Crystal record: Fr2CuAgTiTe4 (C222)

Fr2CuAgTiTe4 was derived from Fr2Cu2TiTe4 (C222; itself a constructed crystal) by replacing 50% of the Cu by Ag in an ordered pattern.

r2SCAN: meta-GGA DFT (our DFT code), gave the structure
HSE06: hybrid DFT (our DFT code), at the r2SCAN geometry
PBEsol: plane-wave DFT (our DFT code), relaxed for itself

Computing times, on virtual CPUs of a shared AMD EPYC server
Method | k-points | One run
r2SCAN (our DFT code) | 5×5×4 | 2.3 min on 1 CPU
PBEsol (our DFT code) | 5×5×4 | 80 s on 1 CPU
mBEEF (VASP) | 5×5×4 | not given
r2SCAN+D3(BJ) (our DFT code) | 5×5×4 | 98 s on 1 CPU
HSE06 (our DFT code) | 3×3×3 | 98 s on 2 CPUs
DD-RSH-CAM (VASP) | 3×3×3 | not given
One run is the wall time to compute the 9-atom cell from scratch, at fixed geometry with those k-points, plus any analysis of its bands, orbitals and charges, which differs between methods. One run of DD-RSH-CAM (VASP) leaves out the run for its permittivity.

Spin-orbit coupling is left out of the properties listed below, though the crystal holds Te.

The crystal is orthorhombic (C222). Its primitive cell in POSCAR format:
Fr2CuAgTiTe4
1.0
3.2669 -7.825 0
3.2669 7.825 0
0 0 6.2973
Ti Ag Cu Te Fr
1 1 1 4 2
Direct
0.5 0.5 0
0 0 0
0.5 0.5 0.5
0.8224 0.631 0.7488
0.1776 0.369 0.7488
0.631 0.8224 0.2512
0.369 0.1776 0.2512
0 0.5 0.2513
0.5 0 0.7487

At 0 K, r2SCAN finds no imaginary vibration at the zone centre.

Band gap (eV): r2SCAN gives 1.27, HSE06 gives 1.73, PBEsol gives 0.97
Formation energy (eV/atom): r2SCAN gives −0.853, PBEsol gives −0.678
Volume per atom (Å³): r2SCAN gives 35.77, PBEsol gives 33.53
Mean static permittivity: r2SCAN gives 9.3
Bulk modulus (GPa): PBEsol gives 24
Harmonic-mean electron mass (m_e): r2SCAN gives 0.986, PBEsol gives 0.833

In r2SCAN the gap is indirect; the valence edge is mainly Te p. The hybrid DD-RSH-CAM in the program VASP disagrees on the band gap, giving 2.24 eV.